Relaxed structures: amorphous SiO2/HfO2 with an oxide layer of 75% Cs and 25% Mo

Each slab has the added oxide between SiO2 below and HfO2 above. Learned potentials melted, quenched and relaxed it. DFT then relaxed only its middle, for up to 12 steps.

A slab (Cs6Hf24Mo2O105Si24), relaxed in r2SCAN:
161
Lattice="10.5 0 0 0 10.5 0 0 0 31" pbc="T T F"
O 1.678 7.81 5.348
O 2.26 10.498 5.581
O 1.025 2.388 5.791
O 1.518 5.007 5.846
O 9.948 6.637 5.813
O 4.038 8.484 6
O 7.526 5.428 6.119
Si 1.042 6.544 6.13
Si 2.509 8.99 6.106
O 3.497 2.172 6.446
Si 2.102 1.363 6.456
O 5.747 3.474 6.521
O 9.637 4.157 6.539
O 5.216 6.1 6.481
O 5.687 0.768 6.606
Si 0.705 3.779 6.566
Si 9.001 5.64 6.668
Si 6.244 4.941 6.967
Si 4.938 7.596 7.009
Si 4.978 2.168 7.06
O 6.199 8.6 7.281
O 1.365 6.654 7.729
O 2.074 9.091 7.659
Si 6.011 10.142 7.747
O 1.629 1.094 8.005
O 0.963 3.523 8.168
O 8.922 6.267 8.16
O 7.383 0.137 8.415
O 4.189 7.248 8.377
O 9.574 1.588 8.464
O 6.573 4.87 8.574
O 4.911 2.234 8.704
Si 1.471 7.997 8.654
Si 0.591 2.062 8.808
O 4.709 10.22 8.773
O 10.448 8.305 9.081
Si 8.236 1.189 9.283
Si 9.512 7.031 9.429
O 7.421 2.551 9.637
Si 4.649 1.003 9.835
Si 6.995 4.08 9.934
Si 3.818 7.18 9.9
O 2.363 7.91 10.023
O 10.429 5.978 10.305
O 0.588 2.151 10.407
O 3.632 5.676 10.445
O 8.367 7.623 10.411
O 8.569 0.353 10.606
O 3.318 1.623 10.591
O 8.252 4.717 10.735
O 5.024 7.854 10.697
O 5.798 4.241 11.017
O 5.532 0.505 11.112
Si 9.602 5.209 11.47
Si 4.495 4.987 11.626
Si 0.305 2.406 11.976
Si 8.452 7.758 12.027
Si 3.268 2.225 12.117
Si 8.584 0.242 12.213
O 10.343 3.968 12.189
O 3.644 3.802 12.308
Si 5.421 7.727 12.252
O 9.098 9.181 12.492
O 9.678 1.409 12.579
O 1.741 2.083 12.649
O 9.269 6.421 12.557
O 6.973 7.648 12.619
O 4.836 6.235 12.659
Si 5.478 0.198 12.871
O 7.156 0.456 12.928
O 4.882 9.11 12.858
O 4.24 1.342 13.049
Cs 1.795 9.479 13.094
O 2.334 6.686 14.588
O 5.515 10.442 14.807
O 10.199 0.212 14.903
Cs 6.181 2.865 14.964
O 1.026 2.685 15.235
O 4.651 5.137 15.396
Cs 10.19 5.317 15.626
O 8.821 2.723 15.705
Mo 10.217 1.673 15.821
Mo 3.581 6.479 15.783
O 4.418 8.003 16.066
Cs 1.073 8.71 16.677
Hf 5.253 9.988 16.708
Cs 3.104 2.929 17.048
O 2.761 6.094 17.343
O 3.336 0.063 17.394
O 5.988 1.146 17.545
Cs 6.642 5.754 17.453
O 6.828 8.903 17.451
O 10.458 1.287 17.564
O 9.27 7.22 17.962
Hf 8.065 8.535 18.932
O 4.525 4.574 19.101
O 8.333 0.067 19.218
O 1.143 4.671 19.222
O 8.615 4.851 19.17
O 4.878 9.755 19.242
O 1.15 9.91 19.22
Hf 3.058 0.336 19.381
Hf 6.329 0.812 19.516
Hf 2.964 5.804 19.491
Hf 10.106 6.19 19.488
Hf 10.199 0.853 19.604
O 1.438 7.2 19.63
O 1.662 1.868 19.885
O 4.405 1.779 20.006
O 6.712 7.725 20.061
O 6.791 2.643 20.173
O 3.91 7.115 20.514
O 9.646 7.866 20.477
O 9.741 2.527 20.604
Hf 1.069 3.506 20.848
Hf 4.945 3.605 20.753
Hf 8.208 3.928 20.82
Hf 5.139 8.606 20.87
Hf 0.994 8.759 20.883
O 2.958 4.519 21.211
O 2.955 9.787 21.179
O 10.063 4.998 21.342
O 6.336 10.283 21.311
O 10.247 10.304 21.334
O 6.463 4.854 21.364
O 1.252 3.648 22.976
O 4.754 3.648 22.977
O 8.254 3.65 22.979
O 1.254 8.898 22.965
O 4.751 8.9 22.965
O 8.254 8.903 22.963
O 1.253 0.924 23.159
O 4.753 0.925 23.163
O 8.253 0.929 23.161
O 1.254 6.172 23.17
O 4.754 6.173 23.169
O 8.254 6.175 23.159
Hf 3.002 10.308 23.445
Hf 6.503 10.311 23.446
Hf 10.002 10.31 23.447
Hf 3.003 5.058 23.461
Hf 6.504 5.057 23.461
Hf 10.002 5.058 23.46
Hf 8.254 7.645 24.546
Hf 1.253 2.39 24.555
Hf 4.753 2.39 24.557
Hf 8.254 2.391 24.559
Hf 1.254 7.646 24.552
Hf 4.754 7.647 24.551
O 3.002 3.683 24.93
O 6.502 3.683 24.933
O 10.004 3.684 24.932
O 3.001 8.937 24.919
O 6.5 8.936 24.915
O 10.002 8.936 24.918
O 3.002 1.242 24.976
O 6.503 1.241 24.979
O 10.003 1.241 24.978
O 3.004 6.497 24.984
O 6.507 6.497 24.981
O 9.999 6.496 24.981

A slab (Cs6Hf24Mo2O105Si24), relaxed in r2SCAN:
161
Lattice="10.5 0 0 0 10.5 0 0 0 31" pbc="T T F"
O 5.72 2.302 5.425
O 0.426 2.668 5.36
O 3.056 2.138 5.482
O 8.345 2.953 5.513
O 6.562 4.777 5.991
Si 6.883 3.196 6.12
Si 9.728 3.36 6.221
Si 4.426 1.811 6.273
Si 1.737 2.535 6.316
O 10.031 4.957 6.346
O 4.343 6.039 6.315
O 3.531 8.483 6.393
O 1.696 6.511 6.494
O 4.562 0.267 6.649
Si 3.181 6.99 6.895
Si 5.746 5.693 7.04
O 1.871 3.975 7.084
Si 0.891 5.282 7.186
O 1.403 1.349 7.392
O 6.633 6.939 7.528
Si 4.098 9.515 7.516
O 4.299 2.592 7.696
O 6.863 2.815 7.715
O 9.836 2.84 7.775
O 9.449 0.381 8.25
Si 0.095 1.511 8.347
O 5.412 4.876 8.401
O 5.341 8.984 8.405
Si 5.512 3.273 8.515
O 3.284 7.019 8.53
O 7.892 8.933 8.577
O 0.522 5.616 8.724
Si 6.588 8.017 8.732
O 2.936 9.624 8.668
Si 8.598 10.108 9.416
Si 2.845 8.24 9.53
O 0.649 1.521 9.861
O 1.324 7.87 9.877
O 5.551 2.916 10.045
O 6.389 7.291 10.129
O 7.637 0.694 10.187
Si 0.868 6.335 10.163
O 9.351 9.209 10.55
O 1.989 5.426 10.931
O 3.684 8.138 10.888
O 10.139 6.681 11.199
Si 1.376 1.42 11.313
O 2.74 0.539 11.373
Si 5.744 3.717 11.432
O 6.612 5.093 11.55
Si 6.576 6.729 11.616
O 5.476 0.4 11.654
Si 6.966 1.017 11.662
O 1.733 2.957 11.675
Si 9.364 8.054 11.704
O 4.212 4.114 11.831
Si 2.585 4.285 11.953
O 6.73 2.606 12.148
O 7.942 7.389 12.166
O 0.226 0.884 12.33
Si 4.024 0.469 12.469
Si 3.96 7.972 12.472
O 5.366 7.161 12.588
O 8.068 0.432 12.703
O 9.875 8.943 12.978
O 3.997 9.443 13.099
Si 9.592 0.068 13.198
O 2.837 7.193 13.316
O 2.273 4.683 13.486
O 3.86 1.535 13.588
Cs 9.655 4.061 13.866
Si 2.224 6.081 14.357
O 9.778 0.523 14.711
Cs 5.291 3.595 14.829
O 0.826 6.39 14.957
Cs 2.056 9.847 15.275
O 3.379 5.826 15.551
O 8.916 2.543 16.343
O 7.805 10.03 16.322
Mo 9.027 0.697 16.636
O 3.628 8.149 17.181
O 0.004 0.01 17.255
O 6.122 3.194 17.285
Mo 3.572 6.444 17.318
Cs 9.767 7.454 17.286
Cs 1.606 2.871 17.738
O 5.04 5.809 18.032
Hf 7.785 3.218 18.059
O 2.197 5.907 18.28
O 8.334 1.174 18.442
O 8.614 5.005 18.413
Cs 5.32 0.02 18.461
O 3.142 1.455 19.815
O 7.559 9.208 19.847
O 6.949 3.605 19.944
O 3.122 9.173 19.93
O 0.195 1.354 19.988
O 3.53 4.048 19.999
O 0.127 9.302 20.028
O 0.222 4.075 20.131
O 0.143 6.538 20.055
Hf 9.024 0.037 20.19
Hf 5.352 5.088 20.157
Hf 8.969 5.38 20.389
Hf 1.81 0.137 20.458
Hf 1.918 5.417 20.504
O 6.88 6.367 20.475
O 3.961 6.486 20.545
O 8.639 1.569 21.46
Hf 3.547 2.58 21.466
Hf 7.241 8.135 21.492
Hf 3.531 8.168 21.544
O 5.333 1.584 21.569
Hf 0.085 2.695 21.574
Hf 0.123 7.968 21.588
Hf 6.943 2.64 21.719
O 8.906 6.897 21.803
O 1.852 6.868 21.869
O 1.815 1.548 21.982
O 8.854 4.084 22.004
O 5.391 4.202 22.003
O 5.395 8.891 21.967
O 8.911 9.435 22.033
O 1.872 4.093 22.051
O 1.811 9.386 22.111
O 0.104 2.949 23.722
O 3.606 2.949 23.718
O 7.114 2.947 23.722
O 0.103 8.201 23.711
O 3.605 8.201 23.712
O 7.109 8.196 23.714
O 0.103 0.228 23.905
O 3.608 0.227 23.908
O 7.107 0.224 23.903
O 0.102 5.475 23.913
O 3.603 5.474 23.915
O 7.106 5.473 23.914
Hf 1.851 4.36 24.204
Hf 5.354 4.362 24.206
Hf 8.854 4.356 24.209
Hf 1.854 9.613 24.192
Hf 5.356 9.61 24.195
Hf 8.855 9.607 24.191
Hf 0.104 1.692 25.301
Hf 3.607 1.696 25.3
Hf 7.107 1.689 25.301
Hf 0.103 6.948 25.297
Hf 3.602 6.949 25.298
Hf 7.105 6.946 25.3
O 1.855 0.546 25.72
O 5.359 0.545 25.724
O 8.853 0.541 25.721
O 1.856 2.987 25.675
O 5.354 2.988 25.675
O 8.855 2.984 25.683
O 1.851 5.799 25.728
O 5.354 5.801 25.727
O 8.852 5.797 25.731
O 1.851 8.241 25.664
O 5.351 8.242 25.67
O 8.854 8.239 25.67

A slab (Cs6Hf24Mo2O105Si24), relaxed in r2SCAN:
161
Lattice="10.5 0 0 0 10.5 0 0 0 31" pbc="T T F"
O 8.34 2.939 5.352
O 9.342 5.638 5.591
O 2.795 9.296 5.782
O 4.373 0.968 5.94
O 0.444 3.66 5.95
O 0.24 7.899 5.915
Si 9.357 4.074 6.038
O 2.63 5.498 6.056
O 7.881 7.636 6.312
O 5.598 9.187 6.362
O 5.832 3.13 6.48
Si 9.432 7.019 6.459
Si 4.148 9.952 6.487
O 2.979 3.093 6.557
O 5.072 6.774 6.649
Si 1.805 4.212 6.682
Si 1.552 8.604 6.655
Si 4.413 2.364 6.788
Si 7.42 2.819 6.76
Si 6.339 7.835 6.926
Si 3.541 6.37 7.104
O 8.438 3.956 7.436
O 2.469 7.542 7.519
O 0.802 9.751 7.518
O 7.462 1.465 7.693
O 9.897 6.681 7.999
O 1.189 4.68 8.139
O 3.784 10.035 8.08
O 4.423 2.023 8.376
O 3.766 5.393 8.379
O 6.7 7.83 8.504
O 9.77 1.144 8.744
Si 0.62 0.262 8.758
O 1.883 1.278 8.758
Si 3.447 0.871 8.941
Si 0.252 5.694 8.999
Si 8.202 1.289 9.148
O 5.949 5.661 9.801
O 9.656 4.885 9.881
Si 4.366 5.3 9.852
O 7.81 2.615 9.994
Si 6.617 7.145 9.966
O 1.107 6.5 10.147
O 0.634 9.873 10.091
O 7.836 0.056 10.188
O 3.735 0.623 10.478
O 4.018 3.87 10.528
O 3.79 6.441 10.833
O 8 6.786 10.751
O 5.752 8.252 10.781
Si 8.931 5.505 11.194
Si 7.506 2.872 11.572
Si 0.597 9.796 11.697
Si 8.059 0.007 11.839
Si 0.982 6.754 11.78
O 5.959 2.93 11.938
Si 3.33 0.647 12.033
Si 4.46 3.434 12.049
O 8.167 4.299 11.956
O 1.015 8.319 12.105
O 10.076 6.065 12.202
O 9.574 10.034 12.196
O 1.753 0.303 12.285
Si 5.451 8.847 12.261
O 8.047 1.555 12.357
Si 3.798 6.296 12.45
O 3.558 2.176 12.57
O 6.921 9.564 12.572
O 4.34 9.996 12.588
O 2.2 6.219 12.728
O 4.356 4.823 12.915
O 4.771 7.509 13.018
Cs 1.366 3.594 15.047
O 5.785 2.899 15.341
O 0.767 6.311 15.529
Cs 6.42 6.175 15.568
O 3.373 2.602 16.64
O 8.793 6.418 16.655
Mo 5.095 2.748 16.95
Cs 8.158 9.492 16.982
Cs 3.386 9.894 17.039
Cs 8.536 3.117 17.134
Mo 10.468 6.376 17.103
Cs 3.383 6.152 17.182
O 5.806 1.214 17.567
O 5.64 4.342 17.637
O 0.473 4.686 17.647
O 5.671 8.022 17.608
O 0.551 7.997 17.663
O 4.571 2.744 19.442
O 7.091 6.196 19.423
O 9.842 6.34 19.387
O 7.094 9.846 19.441
O 1.818 2.732 19.505
O 9.846 2.716 19.539
O 7.099 2.801 19.504
O 1.827 6.307 19.518
O 1.843 9.863 19.487
O 4.581 9.854 19.543
O 9.844 9.868 19.538
O 4.571 6.232 19.59
Hf 5.869 8.007 19.567
Hf 5.91 1.022 19.845
Hf 0.696 4.498 19.843
Hf 5.918 4.553 19.864
Hf 0.656 8.105 19.853
Hf 0.68 1.044 20.021
Hf 3.272 2.78 21.027
Hf 8.474 6.303 20.965
Hf 8.448 9.769 21.026
Hf 8.477 2.791 21.058
Hf 3.239 6.323 21.079
O 7.383 8.022 21.134
Hf 3.282 9.777 21.067
O 7.37 1.038 21.294
O 2.148 4.523 21.264
O 7.385 4.549 21.31
O 2.101 8.075 21.282
O 2.13 1.043 21.395
O 9.917 4.56 21.432
O 4.661 1.069 21.492
O 9.891 1.051 21.546
O 4.661 4.478 21.494
O 9.894 8.031 21.459
O 4.62 8.052 21.454
O 3.498 2.793 23.173
O 8.75 2.793 23.164
O 3.5 6.292 23.175
O 8.751 6.292 23.163
O 3.498 9.794 23.174
O 8.749 9.794 23.164
O 0.777 2.79 23.364
O 6.024 2.788 23.369
O 0.778 6.29 23.362
O 6.025 6.287 23.367
O 0.776 9.788 23.365
O 6.024 9.788 23.369
Hf 10.163 1.039 23.649
Hf 10.163 4.539 23.648
Hf 10.164 8.038 23.648
Hf 4.911 1.039 23.661
Hf 4.911 4.538 23.66
Hf 4.912 8.038 23.659
Hf 7.5 6.287 24.75
Hf 2.246 2.788 24.756
Hf 7.5 2.787 24.751
Hf 2.246 6.288 24.756
Hf 2.246 9.787 24.757
Hf 7.5 9.787 24.751
O 3.541 1.042 25.133
O 8.793 1.041 25.121
O 3.54 4.539 25.132
O 8.793 4.54 25.119
O 3.541 8.041 25.13
O 8.792 8.04 25.118
O 1.1 1.038 25.177
O 6.354 1.038 25.182
O 1.099 4.54 25.178
O 6.353 4.538 25.181
O 1.099 8.037 25.178
O 6.353 8.037 25.182

A slab (Cs6Hf24Mo2O105Si24), relaxed in r2SCAN:
161
Lattice="10.5 0 0 0 10.5 0 0 0 31" pbc="T T F"
O 6.88 1.986 5.503
O 9.453 3.037 5.493
O 0.9 5.006 5.597
O 8.8 5.603 5.717
O 7.811 8.13 5.738
O 8.746 0.333 5.876
O 3.539 5.602 5.894
O 6.226 5.941 5.996
Si 8.409 1.913 6.079
Si 9.922 4.499 6.113
O 1.839 7.519 6.107
O 4.389 0.881 6.155
O 4.967 3.49 6.202
Si 7.684 6.596 6.34
Si 5.539 1.998 6.426
Si 2.026 5.938 6.36
O 10.185 8.838 6.426
O 2.057 10.131 6.407
Si 4.941 5.082 6.513
Si 8.664 9.329 6.486
Si 1.22 8.806 6.85
Si 3.386 0.126 7.197
O 8.416 2.32 7.65
O 10.035 4.465 7.742
O 3.985 9.291 7.883
O 5.978 1.661 7.972
O 1.813 5.718 7.961
O 7.998 6.759 7.954
O 8.048 9.364 8.007
O 4.933 5.23 8.116
O 3.024 1.074 8.44
O 1.68 3.224 8.539
O 1.264 8.725 8.471
Si 0.859 4.606 8.656
O 5.887 7.891 8.665
Si 7.259 2.281 8.765
Si 7.469 8.053 8.806
Si 4.512 8.521 9.184
Si 2.813 2.355 9.36
O 6.717 3.706 9.409
Si 5.227 4.411 9.455
O 4.125 3.266 9.561
O 3.55 7.341 9.722
O 10.141 10.42 9.686
Si 0.731 9.215 9.931
O 7.849 1.407 9.975
O 0.5 4.958 10.175
O 7.743 8.182 10.376
O 4.87 9.541 10.379
Si 9.181 0.777 10.674
O 5.096 5.435 10.731
O 2.627 1.772 10.849
O 0.079 8.031 10.816
O 1.954 9.8 10.814
Si 3.882 6.512 11.078
O 10.007 1.985 11.329
O 2.615 5.699 11.598
Si 1.117 5.09 11.68
Si 2.441 0.471 11.822
O 8.597 10.28 11.809
Si 7.832 8.854 11.857
Si 4.815 9.196 11.963
O 4.348 7.633 12.164
Cs 7.968 4.507 12.278
O 1.211 3.657 12.374
O 0.096 6.039 12.492
Si 10.39 7.699 12.455
O 6.359 9.193 12.498
O 3.807 10.345 12.543
Si 0.34 2.305 12.745
O 8.715 7.809 12.706
O 1.416 1.058 12.928
O 0.748 8.483 13.464
O 9.832 2.594 13.899
Cs 7.75 0.817 14.901
Cs 9.845 4.725 15.963
O 7.685 8.861 16.422
Cs 0.657 8.579 16.478
Cs 5.78 5.448 16.629
O 7.148 2.958 16.704
O 1.924 5.606 17.096
Cs 2.599 2.057 17.493
O 9.354 1.025 17.718
Mo 7.379 9.065 18.125
O 6.373 0.107 18.286
Hf 7.94 2.349 18.308
O 4.091 6.985 18.297
O 6.571 7.519 18.465
O 9.183 3.897 18.6
Mo 2.62 6.021 18.649
O 3.737 4.379 18.836
O 9.015 9.128 18.814
O 1.517 10.061 19.051
O 1.651 7.456 19.18
Hf 10.271 0.353 19.412
O 6.448 2.274 19.874
O 1.265 5.015 19.948
O 1 2.076 19.997
O 6.15 5.378 20.088
Hf 5.283 0.202 20.242
O 3.851 1.724 20.217
Hf 5.26 7.39 20.203
O 9.009 1.776 20.278
Hf 10.195 3.646 20.299
O 4.005 9.114 20.347
Hf 4.892 3.686 20.357
O 6.748 9.126 20.417
O 3.56 6.366 20.716
Hf 1.851 8.917 20.764
O 10.26 9.459 20.946
O 8.597 6.957 21.432
O 8.606 3.923 21.531
Hf 2.301 2.043 21.589
O 3.404 3.807 21.672
Hf 8.482 8.944 21.711
Hf 7.556 2.038 21.781
Hf 2.132 5.475 21.762
Hf 7.34 5.52 21.761
O 1.934 0.142 21.905
O 5.789 0.705 21.996
O 1.258 7.291 22.003
O 0.876 3.686 22.091
O 6.093 3.687 22.107
O 5.936 7.085 22.067
O 8.224 0.284 22.281
O 4.305 1.991 23.691
O 9.554 1.986 23.683
O 4.305 5.491 23.69
O 9.553 5.49 23.683
O 4.306 8.994 23.691
O 9.555 8.991 23.687
O 1.585 1.993 23.878
O 6.834 1.994 23.884
O 1.585 5.491 23.883
O 6.834 5.494 23.89
O 1.586 8.99 23.882
O 6.836 8.996 23.885
Hf 0.471 0.24 24.164
Hf 5.72 0.244 24.174
Hf 0.472 3.74 24.165
Hf 5.722 3.743 24.175
Hf 0.472 7.241 24.166
Hf 5.723 7.245 24.173
Hf 3.056 1.991 25.274
Hf 8.31 1.991 25.272
Hf 3.059 5.49 25.275
Hf 8.312 5.491 25.274
Hf 3.058 8.991 25.274
Hf 8.309 8.993 25.273
O 9.608 0.242 25.643
O 4.357 3.742 25.649
O 9.608 3.739 25.64
O 4.356 7.24 25.646
O 9.608 7.236 25.642
O 1.913 0.243 25.69
O 4.356 0.241 25.651
O 7.165 0.244 25.698
O 1.913 3.741 25.695
O 7.167 3.742 25.701
O 1.914 7.242 25.696
O 7.166 7.247 25.7

A slab (Cs6Hf24Mo2O105Si24), relaxed in r2SCAN:
161
Lattice="10.5 0 0 0 10.5 0 0 0 31" pbc="T T F"
O 8.882 0.385 5.209
O 0.942 1.291 5.302
O 3.593 0.827 5.436
O 0.524 9.231 5.432
O 6.196 0.616 5.521
O 0.556 6.672 5.663
Si 10.387 0.167 5.789
O 2.601 3.229 5.944
Si 2.325 1.642 6.045
O 7.774 2.646 6.002
Si 7.65 1.052 6.055
O 9.667 4.363 6.16
O 2.803 8.039 6.168
Si 1.197 8.036 6.284
Si 4.857 0.524 6.42
O 7.023 5.058 6.425
O 5.389 7.23 6.351
Si 0.125 5.529 6.73
Si 8.195 3.984 6.781
O 4.294 5.002 6.756
Si 5.708 5.776 7.013
Si 4.173 8.086 7.029
O 4.696 9.592 7.121
Si 2.924 4.26 7.159
O 10.269 0.291 7.399
O 1.544 5.079 7.39
O 7.701 0.554 7.607
O 2.305 1.253 7.648
O 4.858 1.587 7.678
O 9.619 6.216 7.823
O 0.794 8.129 7.881
O 8.791 8.791 8.304
Si 8.999 10.402 8.309
O 8.339 3.732 8.378
O 3.883 7.493 8.522
Si 3.509 1.893 8.555
O 3.242 3.494 8.564
O 5.988 5.991 8.6
Si 9.894 7.629 8.56
Si 4.887 6.747 9.534
Si 9.167 3.789 9.797
O 9.158 0.218 9.919
O 0.253 3.318 9.936
O 3.652 1.217 9.992
O 9.846 7.695 10.149
O 9.171 5.278 10.421
O 3.927 5.775 10.424
O 5.745 7.746 10.421
O 1.224 6.183 10.568
O 8.266 2.922 10.811
Si 10.179 6.388 11.001
O 7.08 9.834 11.323
Si 1.028 3.128 11.413
Si 2.579 5.829 11.35
Si 8.657 10.294 11.433
Si 3.107 0.854 11.527
O 1.667 1.662 11.512
Cs 5.473 3.501 11.51
O 2.81 9.701 11.628
Si 6.343 8.456 11.73
O 2.196 4.278 11.787
O 9.399 9.147 12.315
O 8.796 1.045 12.431
Si 8.739 2.659 12.376
O 2.899 7.08 12.379
O 10.292 3.258 12.471
O 7.396 7.5 12.497
O 4.122 1.277 12.628
O 9.913 6.624 12.563
Si 3.421 8.619 12.662
O 5.055 8.643 12.707
Si 8.91 7.822 13.152
O 7.799 3.274 13.463
O 4.282 4.474 14.214
O 3.092 9.021 14.226
O 8.844 7.736 14.71
Cs 5.727 1.657 14.863
O 1.768 3.105 14.884
Cs 9.639 4.769 14.916
O 1.946 5.883 15.182
Cs 5.967 6.791 15.201
Mo 2.869 4.404 15.265
Mo 2.822 9.349 16.031
O 1.137 9.551 16.238
O 3.553 0.3 16.721
O 3.37 7.926 16.917
O 3.424 4.137 16.977
Cs 0.487 1.732 17.145
Cs 0.193 7.14 17.294
O 5.295 2.332 18.22
O 5.294 5.954 18.219
O 5.324 9.374 18.266
Hf 4.122 4.137 18.908
Hf 4.2 0.63 18.983
O 8.281 0.652 18.979
O 8.277 4.144 18.969
Hf 4.175 7.643 19.008
O 8.264 7.63 18.998
O 2.834 2.337 19.122
O 2.84 9.412 19.142
O 2.842 5.928 19.151
Hf 6.975 2.388 19.373
Hf 6.957 5.888 19.403
Hf 7.011 9.383 19.372
O 5.929 4.138 19.946
O 5.961 0.632 20.022
O 10.446 2.384 20.047
O 5.953 7.642 20.044
O 10.438 5.899 20.068
O 10.437 9.384 20.057
Hf 9.544 0.636 20.733
Hf 9.542 4.137 20.717
Hf 9.54 7.645 20.76
O 3.468 4.128 20.922
O 3.502 0.638 20.95
Hf 1.984 2.39 20.979
Hf 1.97 5.886 20.988
O 3.484 7.662 20.959
Hf 1.972 9.395 20.983
O 8.028 2.394 21.127
O 8.031 5.884 21.14
O 8.038 9.391 21.138
O 0.999 0.642 21.491
O 0.991 4.135 21.485
O 0.995 7.642 21.503
O 5.474 2.395 22.32
O 5.47 5.891 22.317
O 5.473 9.393 22.337
O 8.957 0.64 22.735
O 8.961 4.135 22.726
O 8.948 7.642 22.742
Hf 4.516 0.642 22.833
O 2.988 2.392 22.85
Hf 4.506 4.141 22.819
O 2.986 5.89 22.849
Hf 4.515 7.645 22.837
O 2.984 9.392 22.857
Hf 7.422 2.393 23.135
Hf 7.422 5.896 23.135
Hf 7.422 9.394 23.138
O 6.532 0.643 23.76
O 0.507 2.384 23.792
O 6.534 4.144 23.753
O 0.506 5.889 23.794
O 6.532 7.644 23.762
O 0.506 9.388 23.803
Hf 9.944 0.642 24.508
Hf 9.946 4.142 24.495
Hf 9.944 7.642 24.504
O 3.584 0.64 24.681
Hf 2.258 2.389 24.728
O 3.587 4.144 24.68
Hf 2.259 5.89 24.73
O 3.588 7.642 24.691
Hf 2.259 9.387 24.733
O 8.73 2.391 24.855
O 8.728 5.886 24.85
O 8.727 9.388 24.861
O 1.219 0.642 25.577
O 1.219 4.137 25.568
O 1.218 7.636 25.575

A slab (Cs6Hf24Mo2O105Si24), relaxed in r2SCAN:
161
Lattice="10.5 0 0 0 10.5 0 0 0 31" pbc="T T F"
O 8.595 2.858 5.437
O 0.786 3.398 5.614
O 10.207 0.818 5.702
O 5.875 2.416 5.759
O 2.65 5.409 5.776
O 3.262 2.797 5.912
Si 10.053 2.413 6.04
O 3.583 8.041 5.986
O 1.741 9.798 5.978
O 4.184 0.282 6.198
Si 7.246 3.088 6.339
Si 2.167 3.931 6.317
Si 4.482 1.883 6.443
O 9.866 8.601 6.396
O 5.073 6.066 6.55
Si 0.245 10.005 6.512
O 7.181 4.684 6.621
Si 3.532 6.531 6.59
O 7.477 7.368 6.587
Si 3.209 9.513 6.573
Si 6.567 6.095 7.124
Si 8.673 8.107 7.42
O 10.048 2.59 7.65
O 7.49 2.323 7.748
O 4.572 2.184 8.032
O 2.063 4.099 7.951
O 2.935 6.519 8.11
O 0.291 10.341 8.102
O 3.147 9.309 8.175
O 8.343 9.506 8.214
Si 8.811 2.454 8.67
O 6.499 6.269 8.745
O 8.938 7.068 8.689
Si 2.335 5.307 9.022
Si 9.527 10.202 9.112
Si 4.883 1.641 9.499
O 4.917 0.025 9.575
O 9.02 1.153 9.596
O 8.783 3.753 9.587
Si 7.671 6.814 9.746
Si 3.688 9.47 9.67
O 0.977 5.724 9.818
O 6.297 2.15 10.099
O 3.398 4.96 10.216
O 4.253 8.155 10.43
O 9.991 9.385 10.391
O 3.739 2.145 10.529
O 7.367 8.223 10.488
O 2.478 10.053 10.589
O 7.824 5.685 10.912
Si 8.565 4.242 11.1
Si 0.561 5.796 11.401
Si 6.774 1.794 11.614
O 7.277 0.254 11.684
O 10 4.614 11.751
Si 3.373 5.15 11.842
O 0.024 7.262 11.775
O 7.824 3.031 11.944
Si 10.143 8.82 11.887
Si 7.284 9.12 11.868
Si 3.896 2.183 12.145
Si 4.483 7.963 12.055
Si 2.366 10.058 12.211
O 1.881 5.572 12.293
O 4.373 6.351 12.312
O 5.899 8.596 12.513
O 5.441 1.86 12.556
O 3.644 3.726 12.588
O 8.71 8.901 12.639
O 0.816 9.714 12.618
O 2.864 1.043 12.74
O 3.298 8.844 12.754
Cs 0.15 2.251 14.873
O 7.02 8.116 15.217
Cs 1.191 7.414 15.291
O 10.056 4.846 15.413
Cs 7.202 4.938 15.351
O 4.198 8.189 15.675
Mo 5.783 8.195 16.462
Cs 3.684 0.988 17.013
Cs 3.572 4.959 17.065
Hf 10.342 4.596 17.342
Cs 9.015 9.795 17.299
O 8.625 3.182 17.372
O 5.991 6.689 17.392
O 6.05 9.711 17.365
O 1.085 3.129 17.482
O 5.907 3.03 17.609
O 0.817 6.295 17.669
Mo 7.317 2.998 18.612
O 7.526 1.18 19.011
O 7.43 4.815 19.139
O 7.479 8.232 19.345
O 4.887 0.919 19.381
O 2.208 1.154 19.406
O 10.061 4.633 19.406
O 4.784 5.09 19.41
O 2.198 8.334 19.424
O 10.211 1.119 19.487
O 2.095 4.712 19.536
O 4.938 8.243 19.467
O 10.217 8.364 19.51
Hf 6.154 6.524 19.729
Hf 1.064 6.574 19.744
Hf 6.158 9.928 19.725
Hf 1.061 2.896 19.761
Hf 1.095 9.994 20.019
O 7.787 2.963 20.634
Hf 8.809 8.227 20.945
Hf 8.871 1.229 20.973
Hf 3.75 1.298 20.983
Hf 3.644 4.682 20.981
Hf 8.816 4.749 20.988
Hf 3.613 8.232 21.019
O 7.695 6.435 21.131
O 7.727 10.054 21.076
O 2.448 2.915 21.189
O 2.503 6.522 21.194
O 10.226 2.977 21.421
O 10.226 6.458 21.352
O 2.516 10.002 21.377
O 4.915 2.986 21.466
O 5.038 6.56 21.47
O 5.058 9.937 21.459
O 10.228 9.99 21.508
O 3.842 1.234 23.113
O 9.093 1.24 23.107
O 3.839 4.737 23.11
O 9.087 4.739 23.108
O 3.841 8.238 23.113
O 9.09 8.231 23.11
O 1.118 1.232 23.309
O 6.37 1.234 23.299
O 1.116 4.734 23.313
O 6.366 4.734 23.301
O 1.118 8.228 23.311
O 6.368 8.235 23.301
Hf 0.004 2.983 23.594
Hf 5.252 2.983 23.591
Hf 0.002 6.481 23.6
Hf 5.252 6.484 23.59
Hf 0.005 9.981 23.594
Hf 5.252 9.984 23.595
Hf 2.589 1.231 24.698
Hf 7.839 1.234 24.69
Hf 2.59 4.731 24.699
Hf 7.836 4.733 24.692
Hf 2.59 8.23 24.7
Hf 7.837 8.232 24.692
O 1.441 2.982 25.125
O 3.882 2.983 25.064
O 6.689 2.984 25.117
O 9.13 2.986 25.063
O 1.443 6.481 25.131
O 3.885 6.484 25.067
O 6.69 6.484 25.116
O 9.131 6.483 25.072
O 1.441 9.98 25.123
O 3.883 9.986 25.07
O 6.691 9.984 25.118
O 9.131 9.986 25.061
